Relaxed structures: RbAgC2

Films of RbAgC2 with (110) faces were cut to different thicknesses. Each has the bulk's composition, and bare surfaces. The in-plane lattice was held at the bulk's, and all atoms relaxed.

RbAgC2 (P4/mmm), relaxed in r2SCAN+rVV10:
{"group": "P4/mmm", "cell": {"a": 4.435, "c": 5.283}, "sites": [["Ag", "1d", 0.5, 0.5, 0.5], ["C", "2h", 0.5, 0.5, 0.1173], ["Rb", "1a", 0, 0, 0]]}

The (110) surface of RbAgC2 (P4/mmm), 9.5 Å film, relaxed in HSE06:
12
Lattice="5.3151 0 0 0 6.4377 0 0 0 19.3058" pbc="T T F"
C 0.619 0 6.447
Ag 2.658 0 6.437
C 4.696 0 6.447
Rb 0 3.219 6.504
Rb 0 0 9.653
C 0.618 3.219 9.653
Ag 2.658 3.219 9.653
C 4.697 3.219 9.653
Rb 0 3.219 12.802
C 0.619 0 12.859
Ag 2.658 0 12.869
C 4.696 0 12.859

The (110) surface of RbAgC2 (P4/mmm), 9.5 Å film, relaxed in PBEsol:
12
Lattice="5.2587 0 0 0 6.3058 0 0 0 19.3058" pbc="T T F"
C 0.624 0 6.521
Ag 2.629 0 6.529
C 4.635 0 6.521
Rb 0 3.153 6.558
Rb 0 0 9.653
C 0.623 3.153 9.653
Ag 2.629 3.153 9.653
C 4.635 3.153 9.653
Rb 0 3.153 12.748
C 0.624 0 12.785
Ag 2.629 0 12.777
C 4.635 0 12.785

The (110) surface of RbAgC2 (P4/mmm), 9.5 Å film, relaxed in r2SCAN:
12
Lattice="5.2936 0 0 0 6.3567 0 0 0 19.3058" pbc="T T F"
C 0.62 0 6.498
Ag 2.647 0 6.511
C 4.673 0 6.498
Rb 0 3.178 6.519
Rb 0 0 9.653
C 0.62 3.178 9.653
Ag 2.647 3.178 9.653
C 4.674 3.178 9.653
C 0.62 0 12.808
Ag 2.647 0 12.795
C 4.673 0 12.808
Rb 0 3.178 12.787

The (110) surface of RbAgC2 (P4/mmm), 9.5 Å film, relaxed in r2SCAN+rVV10:
12
Lattice="5.2827 0 0 0 6.2724 0 0 0 19.3058" pbc="T T F"
C 0.62 0 6.54
C 4.663 0 6.54
Rb 0 3.136 6.538
Ag 2.641 0 6.565
Rb 0 0 9.653
C 0.62 3.136 9.653
Ag 2.641 3.136 9.653
C 4.663 3.136 9.653
Ag 2.641 0 12.741
C 0.62 0 12.766
C 4.663 0 12.766
Rb 0 3.136 12.768

The (110) surface of RbAgC2 (P4/mmm), 12.6 Å film, relaxed in HSE06:
16
Lattice="5.3151 0 0 0 6.4377 0 0 0 22.4586" pbc="T T F"
C 0.619 0 6.408
Ag 2.658 0 6.398
C 4.696 0 6.408
Rb 0 3.219 6.476
Rb 0 0 9.6
C 0.618 3.219 9.623
Ag 2.658 3.219 9.625
C 4.697 3.219 9.623
C 0.618 0 12.835
Ag 2.658 0 12.834
C 4.697 0 12.835
Rb 0 3.219 12.858
Rb 0 0 15.982
C 0.619 3.219 16.051
Ag 2.658 3.219 16.061
C 4.696 3.219 16.051

The (110) surface of RbAgC2 (P4/mmm), 12.6 Å film, relaxed in PBEsol:
16
Lattice="5.2587 0 0 0 6.3058 0 0 0 22.4586" pbc="T T F"
C 0.624 0 6.525
Ag 2.629 0 6.533
C 4.635 0 6.525
Rb 0 3.153 6.556
Rb 0 0 9.647
C 0.624 3.153 9.644
Ag 2.629 3.153 9.642
C 4.635 3.153 9.644
C 0.624 0 12.814
Ag 2.629 0 12.817
C 4.635 0 12.814
Rb 0 3.153 12.811
Rb 0 0 15.903
C 0.624 3.153 15.934
Ag 2.629 3.153 15.926
C 4.635 3.153 15.934

The (110) surface of RbAgC2 (P4/mmm), 12.6 Å film, relaxed in r2SCAN:
16
Lattice="5.2936 0 0 0 6.3567 0 0 0 22.4586" pbc="T T F"
C 0.62 0 6.495
Ag 2.647 0 6.509
C 4.673 0 6.495
Rb 0 3.178 6.498
Rb 0 0 9.644
C 0.62 3.178 9.622
Ag 2.647 3.178 9.621
C 4.674 3.178 9.622
C 0.62 0 12.836
Ag 2.647 0 12.838
C 4.674 0 12.836
Rb 0 3.178 12.814
Ag 2.647 3.178 15.95
Rb 0 0 15.961
C 0.62 3.178 15.964
C 4.673 3.178 15.964

The (110) surface of RbAgC2 (P4/mmm), 12.6 Å film, relaxed in r2SCAN+rVV10:
16
Lattice="5.2827 0 0 0 6.2724 0 0 0 22.4586" pbc="T T F"
Rb 0 3.136 6.528
C 0.62 0 6.568
Ag 2.641 0 6.595
C 4.663 0 6.568
C 0.62 3.136 9.628
Ag 2.641 3.136 9.626
C 4.663 3.136 9.628
Rb 0 0 9.679
C 0.62 0 12.831
Ag 2.641 0 12.833
C 4.663 0 12.831
Rb 0 3.136 12.779
Rb 0 0 15.931
C 0.62 3.136 15.89
Ag 2.641 3.136 15.864
C 4.663 3.136 15.89

The (110) surface of RbAgC2 (P4/mmm), 15.8 Å film, relaxed in HSE06:
20
Lattice="5.3151 0 0 0 6.4377 0 0 0 25.6115" pbc="T T F"
C 0.619 0 6.377
Ag 2.658 0 6.367
C 4.696 0 6.377
Rb 0 3.219 6.441
Rb 0 0 9.573
C 0.618 3.219 9.587
Ag 2.658 3.219 9.588
C 4.697 3.219 9.587
C 0.618 0 12.806
Ag 2.658 0 12.806
C 4.697 0 12.806
Rb 0 3.219 12.806
Rb 0 0 16.039
C 0.618 3.219 16.024
Ag 2.658 3.219 16.023
C 4.697 3.219 16.024
C 0.619 0 19.234
Ag 2.658 0 19.244
C 4.696 0 19.234
Rb 0 3.219 19.17

The (110) surface of RbAgC2 (P4/mmm), 15.8 Å film, relaxed in PBEsol:
20
Lattice="5.2587 0 0 0 6.3058 0 0 0 25.6115" pbc="T T F"
C 0.624 0 6.523
Ag 2.629 0 6.531
C 4.635 0 6.523
Rb 0 3.153 6.557
Rb 0 0 9.647
C 0.624 3.153 9.648
Ag 2.629 3.153 9.646
C 4.635 3.153 9.648
C 0.624 0 12.806
Ag 2.629 0 12.806
C 4.635 0 12.806
Rb 0 3.153 12.806
Rb 0 0 15.965
C 0.624 3.153 15.964
Ag 2.629 3.153 15.965
C 4.635 3.153 15.964
C 0.624 0 19.089
Ag 2.629 0 19.081
C 4.635 0 19.089
Rb 0 3.153 19.054

The (110) surface of RbAgC2 (P4/mmm), 15.8 Å film, relaxed in r2SCAN:
20
Lattice="5.2936 0 0 0 6.3567 0 0 0 25.6115" pbc="T T F"
C 0.62 0 6.475
Ag 2.647 0 6.489
C 4.673 0 6.475
Rb 0 3.178 6.489
Rb 0 0 9.624
C 0.62 3.178 9.617
Ag 2.647 3.178 9.616
C 4.674 3.178 9.617
C 0.62 0 12.806
Ag 2.647 0 12.806
C 4.674 0 12.806
Rb 0 3.178 12.806
Rb 0 0 15.987
C 0.62 3.178 15.995
Ag 2.647 3.178 15.996
C 4.674 3.178 15.995
C 0.62 0 19.136
Ag 2.647 0 19.122
C 4.673 0 19.136
Rb 0 3.178 19.123

The (110) surface of RbAgC2 (P4/mmm), 15.8 Å film, relaxed in r2SCAN+rVV10:
20
Lattice="5.2827 0 0 0 6.2724 0 0 0 25.6115" pbc="T T F"
Rb 0 3.136 6.547
C 0.62 0 6.564
Ag 2.641 0 6.59
C 4.663 0 6.564
Rb 0 0 9.672
C 0.62 3.136 9.654
Ag 2.641 3.136 9.653
C 4.663 3.136 9.654
C 0.62 0 12.806
Ag 2.641 0 12.806
C 4.663 0 12.806
Rb 0 3.136 12.806
Rb 0 0 15.94
C 0.62 3.136 15.958
Ag 2.641 3.136 15.958
C 4.663 3.136 15.958
C 0.62 0 19.048
Ag 2.641 0 19.022
C 4.663 0 19.048
Rb 0 3.136 19.064

The (110) surface of RbAgC2 (P4/mmm), 18.9 Å film, relaxed in HSE06:
24
Lattice="5.3151 0 0 0 6.4377 0 0 0 28.7644" pbc="T T F"
C 0.619 0 6.344
Ag 2.658 0 6.333
C 4.696 0 6.344
Rb 0 3.219 6.41
Rb 0 0 9.537
C 0.618 3.219 9.556
Ag 2.658 3.219 9.556
C 4.697 3.219 9.556
C 0.618 0 12.769
Ag 2.658 0 12.769
C 4.697 0 12.769
Rb 0 3.219 12.777
Rb 0 0 15.987
C 0.618 3.219 15.995
Ag 2.658 3.219 15.996
C 4.697 3.219 15.995
C 0.618 0 19.209
Ag 2.658 0 19.208
C 4.697 0 19.209
Rb 0 3.219 19.227
Rb 0 0 22.355
C 0.619 3.219 22.42
Ag 2.658 3.219 22.431
C 4.696 3.219 22.42

The (110) surface of RbAgC2 (P4/mmm), 18.9 Å film, relaxed in PBEsol:
24
Lattice="5.2587 0 0 0 6.3058 0 0 0 28.7644" pbc="T T F"
C 0.624 0 6.522
Ag 2.629 0 6.53
C 4.635 0 6.522
Rb 0 3.153 6.555
Rb 0 0 9.647
C 0.623 3.153 9.645
Ag 2.629 3.153 9.643
C 4.635 3.153 9.645
C 0.624 0 12.809
Ag 2.629 0 12.81
C 4.635 0 12.809
Rb 0 3.153 12.804
Rb 0 0 15.961
C 0.624 3.153 15.955
Ag 2.629 3.153 15.955
C 4.635 3.153 15.955
C 0.623 0 19.12
Ag 2.629 0 19.121
C 4.635 0 19.12
Rb 0 3.153 19.117
Rb 0 0 22.209
C 0.624 3.153 22.242
Ag 2.629 3.153 22.234
C 4.635 3.153 22.242

The (110) surface of RbAgC2 (P4/mmm), 18.9 Å film, relaxed in r2SCAN:
24
Lattice="5.2936 0 0 0 6.3567 0 0 0 28.7644" pbc="T T F"
C 0.62 0 6.466
Ag 2.647 0 6.48
C 4.673 0 6.466
Rb 0 3.178 6.474
Rb 0 0 9.615
C 0.62 3.178 9.6
Ag 2.647 3.178 9.599
C 4.674 3.178 9.6
C 0.62 0 12.8
Ag 2.647 0 12.801
C 4.674 0 12.8
Rb 0 3.178 12.787
Rb 0 0 15.978
C 0.62 3.178 15.964
Ag 2.647 3.178 15.964
C 4.674 3.178 15.964
Rb 0 3.178 19.149
C 0.62 0 19.164
Ag 2.647 0 19.165
C 4.674 0 19.164
Rb 0 0 22.29
C 0.62 3.178 22.298
Ag 2.647 3.178 22.284
C 4.673 3.178 22.298

The (110) surface of RbAgC2 (P4/mmm), 18.9 Å film, relaxed in r2SCAN+rVV10:
24
Lattice="5.2827 0 0 0 6.2724 0 0 0 28.7644" pbc="T T F"
C 0.62 0 6.579
Ag 2.641 0 6.606
C 4.663 0 6.579
Rb 0 3.136 6.55
Rb 0 0 9.689
C 0.62 3.136 9.653
Ag 2.641 3.136 9.652
C 4.663 3.136 9.653
C 0.62 0 12.83
Ag 2.641 0 12.832
C 4.663 0 12.83
Rb 0 3.136 12.801
C 0.62 3.136 15.934
Ag 2.641 3.136 15.933
C 4.663 3.136 15.934
Rb 0 0 15.964
C 0.62 0 19.111
Ag 2.641 0 19.112
C 4.663 0 19.111
Rb 0 3.136 19.075
Rb 0 0 22.214
C 0.62 3.136 22.185
Ag 2.641 3.136 22.158
C 4.663 3.136 22.185
